Relaxed crystal structures

Zr4Ni2N (Fd-3m), relaxed in PBEsol:
{"group": "Fd-3m", "origin": 2, "cell": {"a": 12.071}, "sites": [["Zr", "16c", 0, 0, 0], ["Zr", "48f", 0.4417, 0.125, 0.125], ["Ni", "32e", 0.2139, 0.2139, 0.2139], ["N", "16d", 0.5, 0.5, 0.5]]}
